Relaxed structures from a DFT study of H2Se adsorbed on a free monolayer of MoS2

They can include metastable forms and reference structures, such as a clean host or a free molecule. Learned potentials proposed many of the starting structures, and made any amorphous part.

A slab (H2Mo16S32Se), relaxed in r2SCAN+rVV10 with the first atom held:
51
Lattice="12.6927 0 0 -6.3464 10.9922 0 0 0 20" pbc="T T F"
S 1.587 0.916 5
S 4.762 0.916 5
S 7.934 0.916 5.002
S 11.106 0.916 5.001
S 0 3.665 5.001
S 3.174 3.666 5
S 6.348 3.664 5.002
S 9.52 3.664 5.002
S -1.586 6.412 5.002
S 1.587 6.413 5.002
S 4.76 6.413 5.001
S 7.934 6.412 5.001
S -3.172 9.16 5.003
S 0.001 9.161 5.003
S 3.174 9.161 5.002
S 6.347 9.161 5.001
Mo -0.001 1.833 6.555
Mo 3.176 1.833 6.554
Mo 6.347 1.832 6.557
Mo 9.521 1.832 6.557
Mo -1.586 4.58 6.557
Mo 1.588 4.58 6.556
Mo 4.761 4.58 6.556
Mo 7.934 4.58 6.557
Mo -3.172 7.327 6.557
Mo 0.001 7.329 6.558
Mo 3.174 7.329 6.557
Mo 6.347 7.328 6.556
Mo -4.76 10.076 6.557
Mo -1.585 10.078 6.558
Mo 1.588 10.077 6.558
Mo 4.761 10.077 6.558
S 1.588 0.92 8.105
S 4.76 0.917 8.113
S 7.934 0.917 8.113
S 11.108 0.917 8.114
S 0.001 3.664 8.112
S 3.174 3.664 8.111
S 6.347 3.664 8.112
S 9.52 3.664 8.113
S -1.586 6.412 8.113
S 1.588 6.412 8.112
S 4.761 6.412 8.112
S 7.933 6.412 8.112
S -3.172 9.16 8.112
S 0.001 9.161 8.113
S 3.175 9.161 8.113
S 6.346 9.159 8.112
H -4.446 9.936 10.662
Se 1.314 0.042 11.434
H -5.058 10.201 12.642

A slab (H2Mo16S32Se), relaxed in r2SCAN+rVV10 with the first atom held:
51
Lattice="12.6927 0 0 -6.3464 10.9922 0 0 0 20" pbc="T T F"
S 1.587 0.916 5
S 4.762 0.916 5.001
S 7.934 0.917 5.002
S 11.106 0.916 5.002
S 0 3.666 5.001
S 3.174 3.666 5
S 6.347 3.665 5.002
S 9.52 3.665 5.002
S -1.586 6.413 5.003
S 1.587 6.413 5.002
S 4.76 6.413 5.001
S 7.934 6.413 5.002
S -3.173 9.16 5.002
S 0 9.161 5.003
S 3.174 9.161 5.002
S 6.347 9.161 5
Mo 0 1.834 6.556
Mo 3.176 1.834 6.554
Mo 6.347 1.833 6.557
Mo 9.519 1.833 6.558
Mo -1.586 4.581 6.558
Mo 1.587 4.58 6.557
Mo 4.76 4.581 6.556
Mo 7.934 4.581 6.557
Mo -3.173 7.329 6.558
Mo 0.001 7.329 6.558
Mo 3.174 7.329 6.557
Mo 6.347 7.329 6.555
Mo -4.76 10.075 6.557
Mo -1.587 10.077 6.558
Mo 1.587 10.077 6.558
Mo 4.762 10.075 6.557
S 1.59 0.919 8.105
S 4.76 0.917 8.112
S 7.933 0.917 8.113
S 11.107 0.916 8.112
S 0.001 3.664 8.113
S 3.174 3.664 8.112
S 6.346 3.665 8.112
S 9.52 3.665 8.113
S -1.586 6.413 8.114
S 1.588 6.412 8.113
S 4.761 6.413 8.112
S 7.933 6.413 8.113
S -3.174 9.162 8.114
S 0 9.161 8.113
S 3.175 9.16 8.113
S 6.347 9.159 8.112
H -0.225 0.531 10.798
Se 1.03 0.083 11.405
H -6.032 10.603 12.596

A slab (H2Mo16S32Se), relaxed in r2SCAN+rVV10 with the first atom held:
51
Lattice="12.6927 0 0 -6.3464 10.9922 0 0 0 20" pbc="T T F"
S 1.587 0.916 5
S 4.76 0.914 4.999
S 7.934 0.915 5
S 11.106 0.916 5.001
S 0 3.663 5.001
S 3.173 3.664 5
S 6.346 3.664 4.999
S 9.52 3.663 5
S -1.585 6.411 5
S 1.586 6.412 5.002
S 4.759 6.412 5
S 7.932 6.411 4.998
S -3.172 9.161 4.999
S -0.001 9.161 5.003
S 3.172 9.16 5.002
S 6.345 9.16 4.999
Mo 0 1.832 6.556
Mo 3.175 1.832 6.555
Mo 6.346 1.832 6.553
Mo 9.52 1.832 6.556
Mo -1.586 4.58 6.556
Mo 1.586 4.58 6.556
Mo 4.76 4.58 6.555
Mo 7.933 4.58 6.554
Mo -3.174 7.327 6.551
Mo 0 7.329 6.557
Mo 3.173 7.328 6.557
Mo 6.346 7.328 6.555
Mo -4.76 10.075 6.553
Mo -1.587 10.077 6.559
Mo 1.585 10.076 6.558
Mo 4.759 10.076 6.556
S 1.589 0.914 8.111
S 4.762 0.919 8.11
S 7.932 0.917 8.111
S 11.106 0.916 8.111
S 0 3.664 8.112
S 3.174 3.664 8.111
S 6.346 3.663 8.11
S 9.519 3.664 8.111
S -1.588 6.413 8.111
S 1.586 6.412 8.112
S 4.76 6.412 8.111
S 7.933 6.412 8.109
S -3.176 9.156 8.106
S -0.001 9.16 8.115
S 3.173 9.16 8.112
S 6.347 9.159 8.11
H -3.32 10.713 10.916
H -2.393 8.891 11.31
Se -2.092 10.295 11.598

A slab (H2Mo16S32Se), relaxed in r2SCAN+rVV10 with the first atom held:
51
Lattice="12.6927 0 0 -6.3464 10.9922 0 0 0 20" pbc="T T F"
S 1.587 0.916 5
S 4.757 0.916 5
S 7.931 0.915 4.998
S 11.104 0.915 4.997
S -0.001 3.667 4.998
S 3.172 3.664 5.002
S 6.343 3.666 4.998
S 9.518 3.665 4.998
S -1.587 6.414 4.998
S 1.585 6.414 5.002
S 4.758 6.413 5.002
S 7.929 6.413 4.998
S -3.174 9.163 5
S -0.003 9.162 5.003
S 3.171 9.161 5.002
S 6.345 9.161 5.002
Mo -0.003 1.834 6.55
Mo 3.173 1.832 6.558
Mo 6.345 1.833 6.551
Mo 9.518 1.833 6.553
Mo -1.588 4.581 6.553
Mo 1.585 4.581 6.556
Mo 4.758 4.581 6.557
Mo 7.931 4.581 6.553
Mo -3.175 7.329 6.551
Mo -0.002 7.329 6.556
Mo 3.171 7.329 6.557
Mo 6.345 7.329 6.556
Mo -4.76 10.077 6.557
Mo -1.59 10.078 6.559
Mo 1.584 10.078 6.556
Mo 4.758 10.078 6.556
S 1.58 0.919 8.108
S 4.763 0.92 8.111
S 7.931 0.919 8.109
S 11.104 0.919 8.109
S -0.003 3.664 8.109
S 3.171 3.665 8.113
S 6.346 3.664 8.11
S 9.518 3.665 8.108
S -1.59 6.413 8.109
S 1.584 6.413 8.112
S 4.759 6.413 8.112
S 7.933 6.413 8.109
S -3.175 9.156 8.11
S -0.002 9.161 8.114
S 3.171 9.162 8.112
S 6.345 9.161 8.113
H 2.869 1.382 11.085
H -4.541 10.585 11.109
Se 3.154 0.007 11.501
